Relaxed point defects in Mg4CdS5 (R3m)

Each is one defect in a periodic cell, named by the atoms that it adds and removes. Nearby atoms may have rearranged, and its site needn't be the most stable one. Unless it was free, the lattice is the bulk crystal's, which may come from another functional.

Mg in place of one S atom (Cd7Mg29S34, charge -1, atomic moments summing to 0.3 μB), relaxed in r2SCAN:
70
Lattice="-8.0691 -6.9881 0 2.0173 -10.4821 0 0 -2.3294 16.4718" pbc="T T T"
Mg -6.044 -10.565 0.115
S -6.056 -15.165 0.769
S -3.98 -11.687 0.805
S 0.016 -11.706 0.807
S -1.994 -8.169 0.754
S -6.056 -8.148 0.82
S -4.068 -4.711 0.798
S -0.03 -4.703 0.823
Mg -6.051 -15.132 3.212
Mg -4.017 -11.65 3.247
Mg 0.013 -11.657 3.244
Mg -2.009 -8.15 3.209
Mg -4.05 -4.665 3.236
Mg -6.053 -8.138 3.271
Mg -0.02 -4.669 3.264
S -4.046 -16.294 4.05
S -6.049 -12.803 4.029
S -2.007 -12.817 4.033
S -4.025 -9.31 4.03
S 0.01 -9.316 4.012
S -2.038 -5.832 4.045
S 0.009 -2.335 4.056
Mg -4.036 -16.278 6.502
Mg -6.062 -12.777 6.492
Mg -2.033 -12.777 6.481
Mg -4.033 -9.291 6.497
Mg 0.026 -9.286 6.468
Mg -2.034 -5.796 6.502
Mg -0.005 -2.305 6.517
S -1.992 -10.441 7.237
S -6.042 -17.442 7.294
S -4.042 -13.946 7.252
S -6.05 -10.448 7.288
S -4.042 -6.966 7.304
S -0.011 -6.964 7.252
S -2.045 -3.456 7.261
Mg -4.081 -13.907 9.723
Mg -1.983 -10.421 9.7
Mg 0.006 -6.937 9.728
Mg -2.058 -3.423 9.732
Mg -6.025 -17.367 9.773
Mg -6.07 -10.458 9.777
Mg -4.047 -6.946 9.777
S -3.98 -11.565 10.403
S -0.077 -4.599 10.414
S -6.066 -15.056 10.51
S -2.053 -15.083 10.504
S 0.034 -11.573 10.51
S -2.023 -8.117 10.526
S -6.054 -8.111 10.555
Cd -3.854 -12.39 12.961
Cd -0.197 -5.375 13.009
Cd -2.178 -15.115 13.071
Cd -6.044 -14.097 13.106
Cd 0.309 -11.467 13.052
Cd -2.046 -8.414 13.077
Cd -6.035 -8 13.133
S -4.28 -16.173 13.993
S -1.59 -12.811 14.033
S -4.179 -9.616 13.983
S -7.935 -9.537 14.001
S 0.202 -9.126 13.959
S -2.407 -6.096 14.054
Mg -6.079 -11.233 14.215
Mg -4.037 -16.335 16.393
Mg -1.974 -12.836 16.424
Mg -4.021 -9.351 16.434
Mg 0.02 -9.329 16.377
Mg -2.049 -5.877 16.442
Mg -0.03 -2.352 16.44

Mg in place of one S atom (Cd7Mg29S34, charge -3, atomic moments summing to 0.4 μB), relaxed in r2SCAN:
70
Lattice="-8.0691 -6.9881 0 2.0173 -10.4821 0 0 -2.3294 16.4718" pbc="T T T"
Mg -6.071 -10.649 0.12
S -6.061 -15.093 0.791
S -0.008 -11.62 0.782
S -6.063 -8.142 0.823
S -2.003 -8.105 0.793
S -4.091 -4.623 0.801
S -3.929 -11.63 0.942
S -0.142 -4.658 0.933
Mg -6.035 -15.111 3.206
Mg 0.01 -11.645 3.199
Mg -2.006 -8.144 3.215
Mg -4.044 -4.647 3.222
Mg -3.997 -11.642 3.325
Mg -6.05 -8.15 3.254
Mg -0.058 -4.678 3.321
S 0.027 -9.31 3.989
S -6.054 -5.819 4.035
S -0.003 -2.326 4.045
S -6.055 -12.797 4.055
S -1.976 -12.814 4.059
S -4.017 -9.293 4.067
S -2.071 -5.845 4.1
Mg 0.079 -9.31 6.435
Mg -4.018 -16.332 6.487
Mg -6.052 -12.811 6.517
Mg -2.02 -12.783 6.495
Mg -3.996 -9.312 6.524
Mg -0.006 -2.349 6.495
Mg -2.031 -5.827 6.551
S -4.018 -14.001 7.18
S -6.035 -10.462 7.214
S -1.928 -10.44 7.21
S -0.002 -7.009 7.226
S -2.05 -3.474 7.24
S -6.021 -17.505 7.252
S -4.035 -6.999 7.328
Mg -4.066 -14.023 9.67
Mg -6.029 -10.496 9.724
Mg -1.898 -10.434 9.701
Mg 0.059 -7.026 9.739
Mg -2.063 -3.457 9.724
Mg -5.998 -17.453 9.753
Mg -4.025 -6.995 9.813
S -3.922 -11.626 10.08
S -0.045 -4.635 10.162
S -6.027 -15.172 10.365
S -2.025 -15.135 10.488
S 0.06 -11.637 10.522
S -6.024 -8.184 10.537
S -2.003 -8.15 10.537
Cd -4.281 -12.474 12.585
Cd 0.117 -5.532 12.709
Cd -2.215 -15.057 13.115
Cd 0.158 -11.582 13.148
Cd -2.041 -8.243 13.169
Cd -6.025 -8.028 13.157
S -4.273 -16.21 13.988
S -1.894 -12.712 13.995
S -7.964 -9.478 14.049
S 0.111 -9.227 13.979
S -2.268 -5.868 14.002
Cd -6.054 -14.028 14.076
S -4.12 -9.487 14.066
Mg -6.055 -11.146 14.246
Mg -4.075 -16.211 16.376
Mg -2.022 -12.756 16.386
Mg 1.994 -12.764 16.444
Mg 0.011 -9.238 16.373
Mg -2.066 -5.796 16.392
Mg -4.03 -9.275 16.465

Cd in place of one S atom (Cd8Mg28S34, charge +2), relaxed in r2SCAN:
70
Lattice="-8.0691 -6.9881 0 2.0173 -10.4821 0 0 -2.3294 16.4718" pbc="T T T"
Mg -4.045 -14.007 0.028
Mg -2.003 -10.46 0.028
Mg 1.999 -10.482 0.036
Mg -4.001 -6.984 0.028
Mg 0.016 -7.007 0.037
Mg -2.04 -3.474 0.028
S -6.05 -15.148 0.789
S -3.999 -11.671 0.805
S -0.002 -11.643 0.777
Mg -6.05 -10.483 0.819
S -2.007 -8.15 0.784
S -6.042 -8.114 0.81
S -4.035 -4.662 0.773
S -0.036 -4.675 0.811
Mg 0.024 -11.639 3.24
Mg -2.023 -8.176 3.246
Mg -4.032 -4.662 3.237
Mg -6.063 -15.125 3.251
Mg -3.968 -11.69 3.304
Mg -6.045 -8.076 3.306
Mg -0.066 -4.7 3.307
S -4.039 -16.255 4.039
S -6.052 -12.787 3.998
S -1.963 -12.83 4.028
S -4.053 -9.336 3.99
S 0.003 -9.316 4.006
S -2.056 -5.861 4.039
S 0.028 -2.342 3.979
Mg 0.003 -9.313 6.446
Mg 0.009 -2.334 6.435
Mg -4.032 -16.296 6.481
Mg -6.052 -12.808 6.46
Mg -2.003 -12.817 6.468
Mg -4.035 -9.32 6.451
Mg -2.029 -5.835 6.481
S -6.055 -17.479 7.233
S -6.05 -10.481 7.25
S -2.009 -10.481 7.236
S -2.002 -3.496 7.247
S -4.029 -13.966 7.255
S -4.042 -6.998 7.266
S 0.003 -6.988 7.254
Mg -6.063 -17.5 9.65
Mg -3.998 -13.997 9.676
Mg -1.985 -10.479 9.655
Mg -6.049 -10.448 9.674
Mg -4.031 -6.991 9.693
Mg -0.032 -7.003 9.678
Mg -2.028 -3.471 9.664
S -6.049 -15.143 10.429
S -4.029 -11.65 10.435
S -1.994 -15.145 10.505
S 0.006 -11.645 10.536
S -2.025 -8.17 10.501
S -6.056 -8.137 10.493
S 0.005 -4.658 10.452
Cd -6.054 -15.498 12.853
Cd -3.703 -11.486 12.858
Cd -0.355 -4.456 12.873
Cd -2.029 -15.152 13.019
Cd -2.041 -8.162 13.011
Cd -6.013 -8.142 12.997
Cd 0.038 -11.629 13.074
S -4.038 -16.292 14.032
S -1.996 -12.828 14.031
S -4.056 -9.345 14.033
S -0.009 -9.278 14.04
S -2.019 -5.86 14.034
S 0.059 -2.32 14.041
Cd -6.062 -12.803 14.153

Cd in place of one S atom (Cd8Mg28S34, charge +4), relaxed in r2SCAN:
70
Lattice="-8.0691 -6.9881 0 2.0173 -10.4821 0 0 -2.3294 16.4718" pbc="T T T"
S -3.996 -11.634 0.742
S -0.035 -11.629 0.73
S -6.072 -8.176 0.738
S -2.046 -8.133 0.745
S -4.028 -4.707 0.744
S 0.04 -4.641 0.745
Cd -6.064 -15.146 3.056
Mg 0.012 -11.686 3.174
Mg -3.99 -11.629 3.181
Mg -6.069 -8.2 3.178
Mg -2.061 -8.121 3.185
Mg -0.04 -4.656 3.185
Mg -4.021 -4.631 3.186
S -2.016 -12.809 3.96
S -4.041 -9.315 3.978
S -2.026 -5.82 3.959
S -0.002 -2.337 3.961
S -4.055 -16.311 4.068
S -6.046 -12.826 4.057
S -0.002 -9.316 4.062
Mg -6.049 -15.149 5.858
Mg -2.049 -12.932 6.381
Mg -4.038 -9.316 6.412
Mg -1.898 -5.779 6.377
Mg -0.089 -2.242 6.382
Mg -6.033 -12.447 6.591
Mg -0.333 -9.492 6.6
Mg -5.743 -6.033 6.604
S -6.071 -17.314 7.144
S -4.162 -14.078 7.137
S 0.143 -7.053 7.126
S -2.017 -3.488 7.18
S -2.223 -10.674 7.286
S -6.119 -10.223 7.279
S -3.763 -7.06 7.275
Mg -2.016 -3.484 9.638
Mg -6.055 -17.442 9.724
Mg -4.053 -13.987 9.707
Mg -6.073 -10.42 9.748
Mg -3.965 -6.998 9.737
Mg 0.03 -7.005 9.685
Mg -2.076 -10.533 9.755
S -6.048 -15.133 10.436
S -2.01 -15.13 10.373
S -4.1 -11.671 10.447
S 0.001 -11.644 10.378
S -1.965 -8.185 10.419
S -6.032 -8.091 10.416
S -0.013 -4.675 10.361
Cd -1.994 -15.155 12.894
Cd -0.065 -11.687 12.908
Cd -5.977 -8.179 12.945
Cd -1.976 -8.123 12.936
Cd -0.05 -4.686 12.879
Cd -6.044 -15.051 12.965
Cd -4.052 -11.656 12.984
S 0.002 -2.314 13.809
S -4.048 -16.313 13.853
S -2.039 -12.85 13.93
S 0.049 -9.351 13.864
S -3.973 -9.317 13.934
S -6.1 -12.758 13.958
S -2.026 -5.821 14.003
Mg -0.017 -2.992 16.049
Mg -3.452 -15.988 16.088
Mg -0.552 -8.992 16.094
Mg -2.01 -12.738 16.34
Mg -4.102 -9.352 16.343
Mg -5.992 -12.849 16.362
Mg -2.015 -5.829 16.444

Cd in place of one S atom (Cd8Mg28S34, charge -2), loosely relaxed in r2SCAN:
70
Lattice="-8.0691 -6.9881 0 2.0173 -10.4821 0 0 -2.3294 16.4718" pbc="T T T"
Mg -6.009 -10.412 0.472
S -6.021 -15.22 0.737
S -1.957 -8.175 0.747
S -4.028 -4.71 0.741
S 0.061 -11.714 0.774
S -3.943 -11.706 0.86
S -0.013 -4.731 0.908
S -5.982 -8.008 1.1
Mg -6.032 -15.151 3.17
Mg 0.054 -11.671 3.195
Mg -2.004 -8.174 3.184
Mg -4.045 -4.679 3.174
Mg -3.977 -11.684 3.278
Mg -0.04 -4.712 3.314
Mg -6.025 -8.086 3.471
S -6.035 -12.824 4.026
S -1.956 -12.834 4.013
S 0.026 -9.334 3.982
S -2.069 -5.867 4.049
S -4.031 -16.223 4.133
S -3.991 -9.343 4.081
S 0.017 -2.362 4.08
Mg -2.028 -12.768 6.448
Mg 0.042 -9.307 6.433
Mg -6.062 -12.792 6.484
Mg -4.001 -9.306 6.531
Mg -2.064 -5.812 6.496
Mg -0.021 -2.349 6.524
Mg -4.038 -16.252 6.565
S -6.037 -10.458 7.248
S -1.96 -10.448 7.25
S -0.026 -6.982 7.186
S -2.078 -3.471 7.235
S -6.041 -17.486 7.26
S -4.026 -13.913 7.253
S -4.053 -6.98 7.324
Mg -6.032 -17.472 9.742
Mg -4.058 -13.897 9.727
Mg -6.047 -10.446 9.739
Mg -1.974 -10.407 9.726
Mg -0.013 -6.951 9.667
Mg -2.117 -3.402 9.707
Mg -4.047 -6.958 9.804
S -0.091 -4.571 10.193
S -6.064 -15.127 10.281
S -3.984 -11.557 10.371
S -2.063 -15.095 10.507
S 0.011 -11.588 10.526
S -6.045 -8.136 10.547
S -2.01 -8.102 10.526
Cd -0.21 -5.381 12.696
Cd -6.086 -14.271 12.802
Cd -4.012 -12.313 12.969
Cd -2.244 -15.11 13.11
Cd 0.295 -11.508 13.13
Cd -2.063 -8.365 13.142
Cd -6.008 -8.182 13.184
S -4.294 -16.295 13.948
S 0.202 -9.128 13.947
S 0.078 -2.609 13.93
S -1.711 -12.787 14.015
S -4.081 -9.667 13.951
S -2.351 -5.997 14.011
Cd -6.316 -12.013 14.496
Mg -4.031 -16.341 16.35
Mg -1.956 -12.846 16.412
Mg -7.982 -9.451 16.372
Mg -4.02 -9.403 16.388
Mg 0.079 -9.328 16.366
Mg -1.977 -5.882 16.398

Cd in place of one S atom (Cd8Mg28S34, charge -4), loosely relaxed in r2SCAN:
70
Lattice="-8.0691 -6.9881 0 2.0173 -10.4821 0 0 -2.3294 16.4718" pbc="T T T"
Mg -0.045 -0.105 0.021
Mg -6.028 -10.428 0.082
S -3.976 -4.812 0.736
S -6.036 -15.215 0.815
S -0.085 -11.742 0.794
S -1.929 -8.235 0.777
S -4.032 -11.886 0.903
S 0.015 -4.779 0.927
S -6.085 -8.078 1.029
Mg -4.048 -4.702 3.145
Mg -6.033 -15.164 3.211
Mg -0.028 -11.694 3.185
Mg -1.996 -8.179 3.175
Mg -4.027 -11.734 3.273
Mg -0.025 -4.728 3.302
Mg -6.06 -8.155 3.377
S -3.997 -9.36 4.03
S 0.016 -9.358 3.995
S -4.025 -16.293 4.108
S -6.062 -12.859 4.088
S -2.002 -12.874 4.065
S -2.066 -5.872 4.064
S -0.044 -2.368 4.05
Mg 0.019 -9.309 6.429
Mg -4.043 -16.303 6.539
Mg -6.072 -12.805 6.525
Mg -2.066 -12.789 6.504
Mg -3.993 -9.298 6.469
Mg -2.051 -5.796 6.507
Mg -0.082 -2.333 6.478
S -6.066 -10.418 7.094
S -6.072 -17.483 7.236
S -4.059 -13.983 7.242
S -1.979 -10.444 7.227
S -0.035 -6.997 7.185
S -4.036 -6.988 7.292
S -2.091 -3.467 7.268
Mg -6.092 -10.355 9.554
Mg -6.09 -17.408 9.733
Mg -4.098 -13.939 9.745
Mg -2.017 -10.413 9.737
Mg -0.024 -6.943 9.68
Mg -4.036 -6.93 9.789
Mg -2.068 -3.439 9.784
S -4.056 -11.577 10.108
S -0.028 -4.606 10.136
S -6.112 -15.112 10.358
S -6.078 -8.061 10.394
S -2.07 -15.087 10.483
S -0.02 -11.582 10.499
S -2.017 -8.095 10.494
Cd -5.955 -11.583 12.177
Cd -6.033 -8.603 13.04
Cd -2.209 -15.175 13.123
Cd 0.055 -11.44 13.145
Cd -5.711 -14.421 13.189
Cd -1.891 -8.069 13.156
S -4.126 -16.585 13.926
S -1.889 -12.815 13.922
S -3.814 -9.419 13.951
S 0.267 -9.078 13.981
S -2.089 -5.732 13.95
S -0.136 -2.323 14.125
Cd 0.458 -5.023 14.373
Cd -4.398 -12.151 14.461
Mg -3.995 -16.482 16.338
Mg -2.144 -12.894 16.345
Mg -4.039 -9.571 16.347
Mg 0.068 -9.356 16.381
Mg -1.941 -5.917 16.361

Cd in place of one S atom (Cd8Mg28S34, charge +1, atomic moments summing to 0.4 μB), relaxed in r2SCAN:
70
Lattice="-8.0691 -6.9881 0 2.0173 -10.4821 0 0 -2.3294 16.4718" pbc="T T T"
Mg -4.051 -13.992 -0.001
Mg 1.994 -10.465 0.031
Mg -2.061 -3.496 0.029
Mg -6.151 -10.441 0.595
S -6.062 -15.125 0.792
S -4.052 -11.632 0.757
S -0.011 -11.65 0.777
S -1.999 -8.144 0.753
S -4.062 -4.691 0.768
S -6.053 -8.07 0.862
S -0.095 -4.699 0.887
Mg -6.066 -15.117 3.244
Mg 0.015 -11.633 3.234
Mg -2.025 -8.161 3.218
Mg -4.044 -4.673 3.224
Mg -4.003 -11.665 3.253
Mg -6.049 -8.097 3.321
Mg -0.064 -4.694 3.34
S -4.049 -16.265 4.043
S -6.051 -12.788 4.022
S -1.988 -12.822 3.996
S -4.042 -9.33 4.013
S -0.003 -9.305 4.011
S 0.008 -2.334 4.018
S -2.068 -5.857 4.063
Mg -1.993 -12.806 6.444
Mg -4.032 -16.303 6.479
Mg -6.049 -12.804 6.478
Mg -4.041 -9.327 6.474
Mg 0.008 -9.289 6.459
Mg -2.04 -5.832 6.505
Mg -0.004 -2.333 6.468
S -6.054 -17.474 7.233
S -4.012 -13.968 7.212
S -1.998 -10.474 7.225
S -6.065 -10.481 7.277
S -4.049 -7.003 7.284
S -0.002 -6.967 7.283
S -2.013 -3.495 7.282
Mg -3.998 -13.985 9.635
Mg -6.046 -17.498 9.665
Mg -6.06 -10.476 9.721
Mg -1.977 -10.462 9.658
Mg -4.036 -6.997 9.723
Mg -0.02 -6.979 9.73
Mg -2.021 -3.477 9.722
S -6.03 -15.149 10.366
S -4.002 -11.649 10.365
S -2.01 -15.142 10.51
S 0.015 -11.628 10.517
S -6.053 -8.156 10.507
S -2.019 -8.163 10.512
S -0.007 -4.652 10.57
Cd -5.772 -15.134 12.837
Cd -3.874 -11.946 12.837
Cd -2.014 -15.142 13.044
Cd 0.11 -11.447 13.049
Cd -2.039 -8.305 13.04
Cd -5.927 -8.238 13.027
Cd -0.435 -4.456 13.043
S -3.975 -16.383 14.021
S -1.837 -12.803 13.995
S -4.029 -9.607 13.964
S 0.18 -9.1 13.981
S -2.1 -5.971 14.049
S 0.043 -2.253 14.048
Cd -6.209 -12.696 14.186
Mg -2.01 -12.79 16.446
Mg -4.018 -9.343 16.424
Mg 0.02 -9.308 16.441

Cd in place of one S atom (Cd8Mg28S34, charge +3, atomic moments summing to 0.4 μB), relaxed in r2SCAN:
70
Lattice="-8.0691 -6.9881 0 2.0173 -10.4821 0 0 -2.3294 16.4718" pbc="T T T"
S -4.029 -11.633 0.763
S -0.033 -11.635 0.754
S -6.049 -8.158 0.757
S -2.033 -8.161 0.762
S -4.024 -4.701 0.761
S 0.03 -4.635 0.763
Cd -6.053 -15.138 2.431
Mg -4.025 -11.65 3.214
Mg 0.029 -11.65 3.205
Mg -6.068 -8.159 3.208
Mg -2.023 -8.14 3.212
Mg -0.022 -4.683 3.212
Mg -4.05 -4.632 3.21
S -4.123 -16.26 4.036
S -6.052 -12.909 4.036
S -2.006 -12.793 3.974
S -4.039 -9.315 3.993
S 0.084 -9.267 4.034
S -2.041 -5.823 3.976
S 0.007 -2.348 3.976
Mg -6.054 -15.143 5.415
Mg -2.061 -12.918 6.401
Mg -4.04 -9.315 6.431
Mg -1.906 -5.798 6.402
Mg -0.079 -2.241 6.403
Mg -6.045 -12.503 6.541
Mg -0.277 -9.466 6.541
Mg -5.792 -5.99 6.543
S -6.066 -17.309 7.115
S -4.17 -14.071 7.111
S 0.143 -7.059 7.108
S -2.021 -3.49 7.203
S -2.177 -10.636 7.284
S -6.114 -10.273 7.282
S -3.822 -7.04 7.282
Mg -6.052 -17.438 9.673
Mg -4.062 -13.991 9.663
Mg -2.058 -10.52 9.747
Mg -6.074 -10.437 9.745
Mg -3.98 -6.997 9.743
Mg 0.027 -7.006 9.656
Mg -2.023 -3.492 9.661
S -6.051 -15.137 10.442
S -2.027 -15.129 10.408
S -4.085 -11.674 10.442
S 0.013 -11.643 10.401
S -1.969 -8.176 10.445
S -6.046 -8.103 10.434
S -0.014 -4.68 10.4
Cd -2.012 -15.147 12.942
Cd -0.034 -11.672 12.935
Cd -0.036 -4.683 12.931
Cd -6.044 -15.078 12.972
Cd -4.045 -11.661 12.981
Cd -5.997 -8.17 12.966
Cd -1.975 -8.137 12.979
S -4.053 -16.317 13.917
S -2.026 -12.831 13.942
S -3.99 -9.324 13.94
S 0.05 -9.348 13.927
S 0.005 -2.318 13.881
S -6.08 -12.778 13.962
S -2.029 -5.823 13.991
Mg -3.652 -16.096 16.232
Mg -0.362 -9.104 16.239
Mg -0.01 -2.78 16.197
Mg -6.021 -12.823 16.379
Mg -2.022 -12.779 16.365
Mg -4.062 -9.343 16.362
Mg -2.018 -5.827 16.431

Cd in place of one S atom (Cd8Mg28S34, charge -1, atomic moments summing to 0.4 μB), relaxed in r2SCAN:
70
Lattice="-8.0691 -6.9881 0 2.0173 -10.4821 0 0 -2.3294 16.4718" pbc="T T T"
Mg -6.045 -10.453 0.484
S -1.976 -8.146 0.726
S -4.036 -4.728 0.748
S -6.056 -15.149 0.762
S 0.005 -11.688 0.763
S -3.957 -11.696 0.859
S -0.046 -4.692 0.904
S -6.055 -8.038 0.987
Mg -6.048 -15.135 3.197
Mg 0.026 -11.663 3.199
Mg -2.012 -8.171 3.18
Mg -4.037 -4.691 3.191
Mg -3.979 -11.686 3.29
Mg -0.045 -4.701 3.323
Mg -6.047 -8.105 3.386
S -1.962 -12.851 4.024
S -6.044 -12.813 4.035
S -4.016 -9.335 4.046
S 0.014 -9.327 3.983
S -4.039 -16.254 4.082
S -2.06 -5.871 4.06
S 0.001 -2.35 4.06
Mg 0.032 -9.309 6.432
Mg -4.036 -16.301 6.513
Mg -6.063 -12.813 6.489
Mg -2.009 -12.812 6.465
Mg -4.028 -9.33 6.502
Mg -2.055 -5.839 6.506
Mg -0.023 -2.349 6.502
S -4.029 -13.969 7.224
S -1.974 -10.47 7.209
S -0.02 -6.993 7.245
S -6.049 -17.489 7.259
S -6.064 -10.481 7.263
S -4.056 -7.007 7.315
S -2.044 -3.503 7.28
Mg -6.047 -17.481 9.726
Mg -4.072 -13.973 9.671
Mg -6.086 -10.481 9.739
Mg -1.967 -10.433 9.663
Mg -0.039 -6.986 9.717
Mg -2.085 -3.457 9.743
Mg -4.063 -6.987 9.784
S -3.988 -11.604 10.266
S -6.087 -15.149 10.371
S -0.077 -4.644 10.416
S -2.064 -15.125 10.52
S 0 -11.609 10.514
S -6.066 -8.166 10.539
S -2.043 -8.152 10.528
Cd -3.921 -12.378 12.713
Cd -5.711 -14.56 12.915
Cd -0.231 -4.781 13
Cd -2.104 -15.105 13.115
Cd 0.188 -11.31 13.079
Cd -2.119 -8.379 13.104
Cd -5.999 -8.25 13.129
S -4.117 -9.758 13.935
S 0.216 -8.948 13.935
S -4.103 -16.372 13.999
S -1.742 -12.729 13.976
S -2.22 -6.007 14.005
S -0.051 -2.333 13.994
Cd -6.074 -12.127 14.398
Mg -4.029 -16.339 16.42
Mg -1.997 -12.81 16.395
Mg -4.048 -9.403 16.38
Mg 0.05 -9.276 16.366
Mg -2.019 -5.864 16.429
Mg -0.002 -2.359 16.428

Cd in place of one S atom (Cd8Mg28S34, charge -3, atomic moments summing to 0.4 μB), relaxed in r2SCAN:
70
Lattice="-8.0691 -6.9881 0 2.0173 -10.4821 0 0 -2.3294 16.4718" pbc="T T T"
Mg -6.069 -10.422 0.106
S -6.021 -15.184 0.799
S -0.044 -11.69 0.77
S -1.964 -8.187 0.755
S -3.976 -4.723 0.772
S -4.019 -11.777 0.913
S 0.01 -4.762 0.919
S -6.034 -8.058 0.995
Mg -6.03 -15.157 3.21
Mg -0.019 -11.675 3.176
Mg -1.992 -8.162 3.174
Mg -4.035 -4.687 3.194
Mg -4.022 -11.699 3.296
Mg -0.017 -4.716 3.306
Mg -6.044 -8.141 3.359
S -3.986 -9.33 4.029
S 0.017 -9.347 3.989
S -0.032 -2.352 4.018
S -4.024 -16.286 4.102
S -6.053 -12.853 4.076
S -1.995 -12.85 4.055
S -2.052 -5.864 4.074
Mg 0.021 -9.341 6.43
Mg -0.072 -2.338 6.447
Mg -4.037 -16.308 6.535
Mg -6.07 -12.821 6.516
Mg -2.059 -12.794 6.49
Mg -3.979 -9.283 6.461
Mg -2.041 -5.811 6.522
S -6.049 -10.423 7.06
S -6.057 -17.502 7.247
S -1.989 -10.46 7.246
S -0.027 -7.031 7.189
S -4.048 -13.985 7.256
S -4.038 -6.987 7.326
S -2.082 -3.47 7.251
Mg -6.073 -10.365 9.491
Mg -6.075 -17.468 9.733
Mg -4.076 -13.957 9.741
Mg -2.05 -10.446 9.742
Mg -0.027 -7.01 9.672
Mg -4.042 -6.951 9.815
Mg -2.061 -3.455 9.75
S -0.006 -4.638 10.06
S -4.105 -11.594 10.21
S -6.087 -15.163 10.369
S -2.046 -15.098 10.52
S -0.033 -11.605 10.49
S -6.068 -8.128 10.476
S -2.03 -8.135 10.529
Cd -6.154 -11.908 12.04
Cd -5.712 -14.632 13.137
Cd 0.031 -11.412 13.103
Cd -6.014 -8.405 13.114
Cd -2.033 -15.084 13.152
Cd -2.04 -8.211 13.171
S -3.984 -16.484 13.981
S -1.947 -12.715 13.954
S -3.975 -9.591 13.985
S 0.215 -9.054 13.982
S -2.029 -5.846 13.977
S -0.111 -2.24 14.062
Cd -4.564 -12.347 14.314
Cd 0.456 -4.87 14.354
Mg -3.993 -16.38 16.401
Mg -2.094 -12.857 16.373
Mg -4.033 -9.41 16.399
Mg 0.065 -9.342 16.393
Mg -1.93 -5.876 16.396
Mg 0.004 -2.397 16.453
